Relaxed structures from a DFT study of interstitial H in amorphous InGaZnO4

They can include metastable forms and reference structures, such as a clean host or a free molecule. Learned potentials proposed many of the starting structures, and made any amorphous part.

A periodic cell (24 Ga, 1 H, 24 In, 96 O and 24 Zn atoms, charge -1), relaxed in HSE06:
169
Lattice="12.9229 0 0 0 12.9229 0 0 0 12.9229" pbc="T T T"
O 1.855 6.846 0.028
O 5.846 0.72 0.092
O 12.16 4.762 0.086
Ga 7.02 4.975 0.212
O 8.51 8.351 0.151
Ga 12.821 10.784 0.289
O 9.675 2.713 0.354
In 3.825 0.435 0.66
O 1.593 4.042 0.72
O 8.827 5.464 0.677
O 11.423 9.762 0.767
O 10.992 0.126 1.013
Ga 9.653 7.075 1.013
O 6.476 10.418 1.09
Ga 3.398 4.145 1.192
O 4.698 8.096 1.305
In 6.762 8.359 1.285
O 3.437 11.093 1.298
O 8.116 12.88 1.447
Ga 12.789 0.71 1.592
O 0.378 11.815 1.643
O 12.099 2.473 1.698
O 6.811 3.831 1.701
O 1.966 0.905 1.823
Zn 6.621 1.057 1.887
Ga 1.84 6.921 1.876
In 9.197 3.855 2.009
In 12.894 4.404 2.142
Ga 5.132 11.032 2.123
O 3.273 5.808 2.234
Ga 9.697 0.019 2.316
Zn 2.094 11.884 2.518
O 4.986 12.825 2.487
O 10.37 7.654 2.565
Zn 10.946 9.562 2.634
O 2.259 8.527 2.684
O 3.688 3.278 2.825
O 7.174 7.038 2.751
O 0.434 6.315 2.885
O 10.937 4.524 3.044
Ga 4.058 8.361 2.973
O 10.232 11.393 3.198
O 9.582 1.437 3.539
Ga 6.647 3.656 3.542
O 4.933 9.892 3.522
O 12.604 0.711 3.552
In 2.072 2.112 3.575
O 6.491 1.812 3.764
In 11.432 2.435 3.902
O 8.402 4.093 3.915
Zn 3.823 4.968 3.905
Zn 11.07 6.391 3.868
O 0.524 3.408 3.966
O 12.322 9.792 4.079
Zn 1.328 9.363 4.179
Ga 6.331 6.656 4.267
O 1.71 11.284 4.263
Zn 4.987 0.616 4.35
O 4.581 7.326 4.385
In 12.474 11.88 4.543
O 5.734 4.867 4.598
Zn 9.082 11.254 4.686
O 3.152 0.979 4.833
Zn 0.974 6.312 4.819
O 7.943 9.738 4.772
Zn 8.101 1.441 4.967
Zn 6.01 10.124 5.101
O 2.695 5.441 5.432
O 10.329 7.779 5.435
O 12.191 5.755 5.483
O 1.619 8.017 5.573
O 5.018 11.972 5.564
Zn 9.2 4.021 5.68
Ga 8.586 8.319 5.733
Zn 11.409 9.354 5.717
O 7.146 7.177 5.791
O 8.061 12.534 5.758
O 10.945 2.95 5.886
Zn 3.421 7.309 5.921
In 2.786 12.167 5.944
O 10.84 11.448 5.99
Zn 12.665 3.972 6.17
O 7.607 2.945 6.305
O 0.604 12.67 6.401
O 1.446 3.046 6.643
Zn 6.183 4.372 6.785
Ga 2.763 4.288 6.872
Zn 11.004 6.398 6.876
Zn 6.402 12.015 6.918
O 4.409 3.545 7.025
O 5.922 9.731 6.996
O 2.549 10.398 6.953
O 9.525 5.219 7.147
Zn 1.259 9.021 7.244
O 12.329 9.562 7.404
In 9.298 12.219 7.475
O 8.647 8.596 7.573
O 4.138 7.666 7.691
Zn 4.157 9.829 7.713
O 9.254 1.274 7.819
In 1.106 1.392 7.782
In 6.546 7.869 7.827
In 12.329 11.645 7.792
O 3.045 0.561 7.854
O 6.283 0.806 7.915
Ga 7.649 2.205 8.091
In 10.728 2.672 8.141
O 6.799 5.749 8.133
O 12.295 3.96 8.197
O 2.265 5.307 8.344
In 4.593 1.991 8.402
O 12.085 0.959 8.478
H 6.417 3.201 8.586
O 11.362 7.177 8.575
Ga 8.487 5.208 8.667
In 10.383 9.028 8.677
O 7.621 11.664 8.673
O 10.489 11.155 8.794
Ga 2.975 6.928 8.913
O 1.487 8.038 8.99
O 8.883 3.419 9.115
Zn 0.679 4.628 9.342
O 4.179 10.785 9.401
O 0.836 11.78 9.425
Ga 12.767 7.571 9.68
Ga 6.496 12.806 9.735
In 2.95 12.494 9.801
O 6.3 8.486 9.918
O 4.802 0.644 10.108
O 1.546 1.416 10.057
O 4.46 3.278 10.131
Zn 8.365 10.801 10.247
O 8.945 6.05 10.262
O 9.102 9.011 10.384
O 11.941 9.048 10.431
In 12.512 0.551 10.515
O 7.405 1.312 10.49
O 3.753 6.472 10.499
Ga 5.325 9.95 10.552
Zn 0.388 10.362 10.577
O 12.845 6.02 10.672
Ga 3.697 4.679 10.903
O 10.423 0.922 11.042
O 10.877 3.545 11.039
O 1.818 4.296 11.003
In 7.749 7.522 11.115
O 6.525 11.309 11.052
In 8.934 2.582 11.206
In 10.779 5.56 11.298
In 5.665 2.193 11.533
O 12.083 11.716 11.731
O 7.137 3.692 11.831
O 4.15 9.265 11.82
In 1.815 2.392 11.934
O 2.956 12.263 11.908
In 10.354 9.257 12.034
O 9.178 11.218 12.047
Ga 0.887 5.396 12.297
O 1.259 9.942 12.29
Ga 10.42 12.521 12.275
O 12.877 1.623 12.361
O 6.407 6.675 12.533
In 4.119 7.153 12.493
O 10.767 7.217 12.455
Ga 2.98 10.505 12.516
O 4.262 4.984 12.668
O 3.661 2.388 12.811
Ga 11.478 2.897 12.791
Zn 7.328 11.812 12.911

A periodic cell (24 Ga, 1 H, 24 In, 96 O and 24 Zn atoms, charge -1), relaxed in r2SCAN:
169
Lattice="12.9229 0 0 0 12.9229 0 0 0 12.9229" pbc="T T T"
O 5.803 0.845 0.015
O 1.769 6.878 0.008
Zn 7.483 11.578 0.033
Ga 11.243 1.973 0.06
Ga 7.043 5.064 0.149
O 8.557 8.368 0.091
O 9.698 2.924 0.171
Ga 12.803 10.795 0.305
O 8.876 5.536 0.581
In 3.836 0.525 0.664
O 1.566 4.048 0.685
O 11.314 9.866 0.736
O 10.953 0.171 0.899
Ga 9.73 7.129 0.937
O 6.509 10.347 1.14
Ga 3.366 4.172 1.204
In 6.818 8.284 1.286
O 3.407 11.209 1.322
O 8.188 12.843 1.3
O 4.723 8.111 1.371
O 6.938 3.907 1.615
Ga 0.136 0.684 1.663
Zn 6.689 1.057 1.719
O 12.087 2.346 1.711
O 0.497 11.787 1.65
O 2.014 1.05 1.792
In 9.188 3.95 1.945
Ga 1.746 6.918 1.869
In 12.809 4.343 1.975
Ga 5.125 11.017 2.088
O 3.184 5.83 2.235
Ga 9.707 12.86 2.278
O 5.129 12.818 2.43
O 10.376 7.64 2.546
Zn 10.88 9.542 2.605
O 2.22 8.506 2.677
O 3.677 3.291 2.823
O 0.329 6.266 2.845
Zn 2.222 12.028 2.769
O 7.237 7.093 2.863
O 10.943 4.48 2.969
Ga 4.029 8.39 3.018
O 10.237 11.383 3.234
O 9.593 1.397 3.437
Ga 6.711 3.689 3.443
O 6.641 1.827 3.519
O 12.654 0.663 3.564
O 4.826 9.974 3.553
In 2.116 2.184 3.715
Zn 11.072 6.319 3.799
In 11.427 2.358 3.883
O 0.473 3.417 3.912
O 8.45 4.164 3.918
Zn 3.802 5.021 3.88
Zn 1.236 9.288 4.146
O 12.197 9.688 4.081
O 2.989 0.458 4.301
Zn 4.987 0.556 4.271
O 5.684 4.875 4.349
Ga 6.311 6.636 4.33
O 1.55 11.148 4.33
O 4.581 7.397 4.452
In 12.396 11.825 4.572
O 7.937 9.775 4.714
Zn 8.104 1.3 4.765
Zn 0.941 6.272 4.772
Zn 9.151 11.251 4.843
Zn 5.996 10.229 5.07
O 2.68 5.514 5.396
O 10.243 7.557 5.412
O 12.176 5.65 5.467
O 1.487 7.98 5.588
Ga 8.551 8.32 5.649
O 5.047 12.013 5.607
Zn 9.182 3.886 5.675
Zn 11.534 8.949 5.679
O 11.002 2.92 5.882
Zn 12.893 3.861 5.93
O 7.145 7.136 5.884
Zn 3.359 7.377 5.945
O 8.039 12.58 5.88
In 5.194 2.499 6.04
O 10.766 11.697 6.038
In 2.67 12.133 5.984
O 7.61 2.704 6.111
O 1.848 2.981 6.298
O 0.531 12.753 6.347
Zn 10.933 6.2 6.829
Ga 2.89 4.41 6.881
O 2.539 10.304 6.92
O 5.92 9.857 6.992
Zn 6.346 12.023 7.022
O 4.67 4.155 7.219
Zn 1.196 9.031 7.254
O 12.25 9.61 7.315
O 9.65 4.812 7.403
O 8.66 8.772 7.459
In 9.318 12.413 7.567
O 2.901 0.458 7.72
In 1.119 1.557 7.734
O 4.122 7.751 7.713
Zn 4.148 9.89 7.742
O 6.057 1.231 7.767
In 6.564 8.051 7.826
In 12.3 11.728 7.765
Ga 7.651 2.212 7.891
O 12.838 3.549 8.02
O 9.287 1.47 8.179
In 10.904 2.799 8.177
O 2.244 5.428 8.289
O 11.328 7.175 8.406
O 12.081 0.927 8.529
H 5.438 1.217 8.579
In 10.403 9.089 8.573
O 7.477 11.887 8.719
Zn 5.752 4.624 8.761
Ga 8.542 5.201 8.847
O 6.935 6.236 8.812
O 10.434 11.227 8.84
Ga 2.943 7.03 8.934
O 7.522 3.648 8.982
O 1.418 8.103 9.022
Zn 0.787 4.614 9.303
O 4.2 10.897 9.4
O 0.837 11.733 9.413
Ga 12.68 7.498 9.598
In 3.034 12.691 9.703
O 6.306 8.726 9.913
O 4.919 0.766 9.998
O 1.58 1.495 10.058
O 4.718 3.687 10.096
O 10.362 3.689 10.088
Zn 8.214 10.631 10.089
Ga 6.496 12.762 10.1
O 9.083 8.932 10.261
O 11.921 9.021 10.333
O 9.04 6.006 10.423
In 12.678 0.428 10.503
O 12.798 5.925 10.533
O 3.707 6.591 10.539
Zn 0.462 10.253 10.514
O 7.459 1.27 10.644
Ga 5.213 10.011 10.621
In 7.651 7.462 10.943
O 1.857 4.332 10.992
Ga 3.686 4.792 11.017
In 8.854 2.659 11.119
O 6.516 11.252 11.199
O 10.59 1.09 11.304
In 5.624 2.317 11.448
In 10.769 5.378 11.406
O 12.056 11.631 11.674
O 7.139 3.792 11.774
In 10.371 9.184 11.926
O 4.055 9.35 11.884
O 9.154 11.136 11.874
O 2.977 12.37 11.852
In 1.764 2.434 11.987
Ga 0.838 5.431 12.221
Ga 10.405 12.377 12.163
O 1.233 9.953 12.288
O 10.927 7.2 12.444
O 0.081 1.355 12.462
O 6.39 6.749 12.507
Ga 2.903 10.649 12.543
In 4.026 7.264 12.56
O 3.676 2.511 12.734
O 12.163 4.646 12.799
O 4.252 5.106 12.756

A periodic cell (24 Ga, 1 H, 24 In, 96 O and 24 Zn atoms, charge -1), relaxed in HSE06:
169
Lattice="12.9229 0 0 0 12.9229 0 0 0 12.9229" pbc="T T T"
O 5.771 0.897 0.016
O 1.749 6.881 0.019
Zn 7.527 11.518 0.041
Ga 11.252 1.97 0.072
Ga 7.081 5.069 0.138
O 8.56 8.371 0.098
O 9.699 2.9 0.207
Ga 12.825 10.779 0.293
O 8.911 5.535 0.57
In 3.828 0.539 0.653
O 1.546 4.064 0.687
O 11.338 9.85 0.717
O 10.972 0.166 0.914
Ga 9.742 7.139 0.93
O 6.505 10.327 1.136
Ga 3.344 4.189 1.197
In 6.81 8.268 1.272
O 3.415 11.212 1.309
O 8.201 12.84 1.27
O 4.72 8.091 1.355
O 6.973 3.947 1.619
O 0.51 11.777 1.63
Ga 0.122 0.66 1.677
Zn 6.693 1.038 1.705
O 12.106 2.333 1.713
O 2.007 1.029 1.796
In 9.2 3.969 1.948
Ga 1.736 6.912 1.876
In 12.81 4.328 1.982
Ga 5.125 11.013 2.077
O 3.172 5.833 2.241
Ga 9.704 12.853 2.274
O 5.125 12.812 2.416
O 10.4 7.635 2.534
Zn 10.883 9.551 2.593
O 2.22 8.497 2.679
O 3.657 3.301 2.807
Zn 2.219 12.018 2.762
O 0.332 6.245 2.854
O 7.234 7.128 2.869
O 10.955 4.462 2.967
Ga 4.03 8.381 3.001
O 10.175 11.352 3.203
O 9.606 1.371 3.444
Ga 6.734 3.69 3.438
O 6.652 1.834 3.492
O 4.835 9.959 3.531
O 12.608 0.625 3.557
In 2.126 2.176 3.675
Zn 11.094 6.312 3.789
In 11.428 2.341 3.881
O 0.477 3.375 3.91
O 8.471 4.152 3.915
Zn 3.81 5.02 3.878
Zn 1.233 9.293 4.141
O 12.194 9.717 4.087
O 2.97 0.467 4.318
Zn 4.972 0.54 4.265
O 5.699 4.883 4.322
Ga 6.309 6.644 4.323
O 1.555 11.153 4.337
O 4.576 7.393 4.439
In 12.419 11.826 4.615
O 7.933 9.771 4.744
Zn 8.096 1.307 4.751
Zn 0.943 6.267 4.79
Zn 9.14 11.253 4.831
Zn 5.983 10.213 5.076
O 2.682 5.503 5.403
O 10.245 7.565 5.413
O 12.18 5.639 5.476
O 1.482 7.986 5.587
O 5.04 11.999 5.606
Zn 9.196 3.87 5.682
Ga 8.549 8.312 5.653
Zn 11.527 8.965 5.677
O 11.011 2.902 5.876
Zn 12.875 3.838 5.944
O 7.136 7.143 5.878
Zn 3.357 7.372 5.939
O 8.042 12.583 5.873
In 5.176 2.495 6.037
O 10.765 11.707 6.037
In 2.664 12.138 5.994
O 7.621 2.703 6.103
O 1.815 2.989 6.357
O 0.521 12.741 6.37
Zn 10.924 6.2 6.829
Ga 2.874 4.409 6.895
O 2.543 10.315 6.922
O 5.915 9.844 7.003
Zn 6.35 12.036 7.013
O 4.648 4.135 7.223
Zn 1.193 9.046 7.251
O 12.241 9.63 7.316
O 9.654 4.804 7.42
O 8.665 8.745 7.465
In 9.316 12.429 7.544
O 2.88 0.446 7.733
O 4.093 7.754 7.715
O 6.064 1.237 7.762
In 1.111 1.548 7.759
In 6.578 8.056 7.83
Zn 4.145 9.887 7.759
In 12.284 11.731 7.785
Ga 7.653 2.219 7.877
O 12.805 3.54 8.056
O 9.29 1.476 8.158
In 10.893 2.799 8.21
O 2.235 5.433 8.299
O 11.336 7.196 8.393
O 12.081 0.923 8.552
H 5.457 1.219 8.572
In 10.396 9.083 8.572
Zn 5.742 4.621 8.749
O 7.489 11.914 8.715
Ga 8.524 5.2 8.845
O 6.928 6.234 8.783
O 10.393 11.219 8.819
Ga 2.925 7.038 8.937
O 7.505 3.652 8.959
O 1.401 8.107 9.023
Zn 0.773 4.627 9.305
O 4.213 10.904 9.416
O 0.816 11.735 9.411
Ga 12.669 7.505 9.6
In 3.062 12.704 9.707
O 6.296 8.696 9.917
O 4.939 0.773 9.991
O 1.59 1.487 10.063
O 4.72 3.711 10.122
O 10.337 3.68 10.12
Zn 8.291 10.69 10.076
Ga 6.513 12.769 10.108
O 9.085 8.948 10.264
O 11.914 9.029 10.33
O 9.036 6.02 10.408
In 12.697 0.426 10.511
O 12.779 5.935 10.534
O 3.673 6.6 10.546
Zn 0.471 10.246 10.507
Ga 5.243 10.013 10.617
O 7.465 1.278 10.657
In 7.664 7.479 10.945
O 1.838 4.341 11
Ga 3.665 4.803 11.025
In 8.861 2.639 11.167
O 6.55 11.25 11.187
O 10.594 1.086 11.326
In 5.629 2.331 11.437
In 10.755 5.382 11.405
O 12.08 11.643 11.681
O 7.155 3.782 11.782
O 2.998 12.375 11.845
In 10.377 9.178 11.92
O 4.078 9.359 11.881
O 9.196 11.133 11.88
In 1.752 2.45 11.977
Ga 0.816 5.44 12.227
Ga 10.437 12.376 12.18
O 1.259 9.961 12.272
O 0.08 1.377 12.443
O 10.916 7.204 12.424
O 6.419 6.741 12.502
Ga 2.925 10.657 12.529
In 3.998 7.275 12.551
O 3.642 2.525 12.733
O 12.145 4.665 12.807
O 4.22 5.132 12.755

A periodic cell (24 Ga, 24 In, 96 O and 24 Zn atoms), relaxed in r2SCAN:
168
Lattice="12.9229 0 0 0 12.9229 0 0 0 12.9229" pbc="T T T"
Ga 11.171 2.008 0.046
O 1.824 6.88 0.036
O 5.761 0.743 0.08
O 9.653 3.001 0.129
O 8.497 8.376 0.104
Ga 6.878 5 0.236
Ga 12.755 10.774 0.291
In 3.775 0.521 0.711
O 1.563 4.04 0.698
O 8.676 5.542 0.686
O 11.312 9.803 0.756
O 10.86 0.222 0.896
Ga 9.611 7.092 0.992
O 6.468 10.518 1.07
Ga 3.351 4.186 1.221
In 6.758 8.445 1.261
O 3.432 11.156 1.334
O 8.036 0.062 1.399
O 4.677 8.198 1.384
Ga 0.046 0.703 1.628
O 12.033 2.389 1.699
O 6.852 3.752 1.724
O 0.319 11.781 1.676
Zn 6.575 1.254 1.828
O 1.972 0.905 1.87
In 12.765 4.403 1.941
Ga 1.785 6.952 1.9
In 9.129 3.939 1.962
Ga 5.166 11.156 2.135
Ga 9.609 -0.001 2.268
O 3.209 5.84 2.273
O 4.988 0.009 2.536
O 10.347 7.643 2.557
Zn 10.893 9.534 2.626
Zn 2.081 11.837 2.561
O 2.212 8.563 2.716
O 3.617 3.239 2.801
O 7.202 7.231 2.816
O 0.356 6.3 2.861
O 10.909 4.53 2.958
Ga 4.018 8.539 3.029
O 10.246 11.45 3.195
O 9.551 1.483 3.423
O 12.667 0.742 3.571
Ga 6.709 3.693 3.633
O 4.85 10.123 3.61
In 1.98 2.16 3.652
O 6.481 1.851 3.754
Zn 11.124 6.374 3.815
In 11.405 2.434 3.861
O 0.448 3.498 3.874
O 8.427 4.316 3.925
Zn 3.775 4.903 3.872
O 12.235 9.741 4.082
Zn 1.249 9.344 4.225
Ga 6.332 6.654 4.262
O 1.592 11.259 4.27
Zn 4.952 0.716 4.378
O 5.636 4.96 4.355
O 4.721 7.673 4.509
In 12.355 11.875 4.511
O 8.042 9.638 4.681
O 3.076 0.925 4.755
Zn 8.114 1.29 4.804
Zn 1.002 6.268 4.785
Zn 9.139 11.194 4.755
Zn 6.112 9.55 4.943
O 2.799 5.476 5.448
O 12.223 5.692 5.486
O 10.36 7.636 5.459
Zn 9.287 3.984 5.632
O 1.601 7.966 5.567
Ga 8.639 8.238 5.71
Zn 11.415 9.26 5.742
O 7.121 7.197 5.837
O 8.104 12.498 5.805
O 11.063 2.967 5.882
Zn 12.88 3.901 5.941
Zn 3.446 7.339 5.93
O 7.835 2.759 6.027
O 10.777 11.423 6.005
In 2.568 12.221 5.955
O 4.893 12.683 6.143
O 0.461 12.758 6.342
O 1.72 2.997 6.353
O 5.89 9.863 6.847
O 2.501 10.366 6.839
Zn 6.492 11.812 6.849
Ga 2.956 4.266 6.862
Zn 11.002 6.262 6.862
Zn 1.246 8.987 7.229
O 4.577 3.477 7.255
O 9.681 4.861 7.418
O 12.326 9.57 7.405
O 8.644 8.669 7.523
In 4.579 1.411 7.613
In 9.355 12.356 7.565
Ga 7.794 2.244 7.74
O 4.171 7.778 7.707
Zn 4.119 9.924 7.653
O 2.734 0.498 7.83
In 0.961 1.637 7.791
In 6.535 8.025 7.847
In 12.36 11.677 7.801
O 6.549 0.949 7.96
O 9.386 1.429 8.147
O 12.801 3.605 8.119
In 10.875 2.863 8.216
O 2.438 5.335 8.304
O 11.302 7.171 8.49
O 12.054 0.905 8.552
Zn 5.736 4.393 8.644
O 6.782 6.062 8.565
In 10.386 9.084 8.645
O 7.618 11.674 8.645
Ga 8.455 5.227 8.781
O 10.533 11.217 8.841
Ga 3.025 6.994 8.934
O 7.597 3.562 8.999
O 1.47 8.024 8.969
Zn 0.883 4.658 9.307
O 4.08 10.831 9.352
O 0.854 11.732 9.483
Ga 12.718 7.519 9.593
Ga 6.534 12.9 9.69
O 4.781 0.754 9.837
In 2.912 12.591 9.826
O 6.305 8.687 9.916
O 1.506 1.494 10.108
O 4.707 3.604 10.082
O 10.344 3.687 10.142
Zn 8.157 10.664 10.226
O 9.074 8.967 10.325
O 8.927 6.005 10.383
O 11.935 8.993 10.399
In 12.601 0.437 10.543
O 12.839 5.948 10.534
O 3.756 6.562 10.556
Ga 5.213 10.051 10.551
Zn 0.424 10.255 10.563
O 7.418 1.152 10.8
O 1.904 4.357 11.016
Ga 3.752 4.764 11.026
O 6.412 11.408 11.01
In 8.733 2.706 11.081
In 7.663 7.499 11.07
O 10.572 1.103 11.301
In 10.762 5.401 11.333
In 5.562 2.184 11.447
O 11.984 11.62 11.691
O 7.003 3.732 11.85
O 4.096 9.338 11.845
O 2.949 12.33 11.923
In 1.711 2.465 11.995
In 10.328 9.184 11.984
O 9.035 11.192 11.97
Ga 0.86 5.468 12.215
Ga 10.323 12.396 12.165
O 1.233 9.963 12.328
O 0.055 1.337 12.528
O 10.776 7.15 12.458
O 6.323 6.756 12.552
In 4.08 7.257 12.562
Ga 2.941 10.584 12.556
O 3.643 2.448 12.717
O 12.177 4.697 12.775
O 4.308 5.056 12.789
Zn 7.186 11.995 12.826
